Relaxed structures: P-6m2 WN(10-12) on Fm-3m MgO(100)

1 cell of WN(10-12) on 2 of MgO(100), with [1-210] along [011]; the film is strained by +4.0% and +3.6% in the plane and −3.5% along its normal. The learned potential PET-MAD placed the film on the substrate, for up to three pairs of terminations. DFT then relaxed up to 6 Å on each side of the interface, with the rest of the substrate held and the rest of the film rigid, and the same atoms of each slab alone.

The interface (18 Mg, 10 N, 18 O and 10 W atoms), relaxed in r2SCAN+rVV10:
56
Lattice="2.9591 0 0 0 5.9181 0 0 0 43.2" pbc="T T F"
Mg 2.956 0 6.519
O 1.477 1.479 6.504
Mg 2.956 2.959 6.519
O 1.477 4.438 6.504
O 2.956 -0.001 8.627
Mg 1.477 1.479 8.608
O 2.956 2.958 8.627
Mg 1.477 4.438 8.608
Mg 2.957 0 10.702
O 1.478 1.479 10.72
Mg 2.957 2.959 10.702
O 1.478 4.438 10.72
O 0 0 12.802
Mg 1.48 1.48 12.802
O 0 2.959 12.802
Mg 1.48 4.439 12.802
Mg 0 0 14.895
O 1.48 1.48 14.895
Mg 0 2.959 14.895
O 1.48 4.439 14.895
O 0 0 16.987
Mg 1.48 1.48 16.987
O 0 2.959 16.987
Mg 1.48 4.439 16.987
O 1.48 1.475 19.092
Mg 0 2.962 19.089
O 1.48 4.438 19.084
Mg 0 5.91 19.09
Mg 1.48 1.477 21.177
O 0 2.977 21.186
Mg 1.479 4.432 21.193
O 0 5.89 21.207
O 1.48 1.497 23.194
Mg 0.002 0.09 23.339
Mg 2.958 2.875 23.316
O 1.479 4.38 23.386
W 1.486 4.632 25.523
N 2.902 2.902 26.004
W 2.867 0.845 26.515
N 1.385 5.508 27.37
W 1.427 2.988 27.536
N 2.882 1.606 28.571
W 2.881 5.318 28.917
N 1.41 3.808 29.642
W 1.402 1.568 30.09
N 2.891 0.133 30.895
W 2.89 3.805 31.288
N 1.411 2.357 32.069
W 1.411 0.041 32.483
N 2.891 4.504 33.322
W 2.89 2.322 33.654
N 1.412 0.886 34.366
W 1.409 4.426 34.987
N 2.889 2.994 35.596
W 2.886 0.801 35.993
N 1.408 5.634 36.691

The strained slab of P-6m2 WN(10-12) alone (10 N and 10 W atoms), relaxed in r2SCAN+rVV10:
20
Lattice="2.9591 0 0 0 5.9181 0 0 0 25.6" pbc="T T F"
W 1.334 4.498 7.299
N 2.814 2.841 7.81
W 2.813 0.796 8.191
N 1.333 5.48 9.02
W 1.335 2.894 9.323
N 2.815 1.502 10.281
W 2.813 5.232 10.601
N 1.334 3.732 11.353
W 1.336 1.456 11.812
N 2.814 0.029 12.606
W 2.813 3.701 12.999
N 1.334 2.252 13.779
W 1.334 5.855 14.193
N 2.814 4.4 15.032
W 2.814 2.218 15.364
N 1.335 0.782 16.077
W 1.333 4.322 16.697
N 2.812 2.889 17.307
W 2.809 0.697 17.703
N 1.331 5.529 18.401
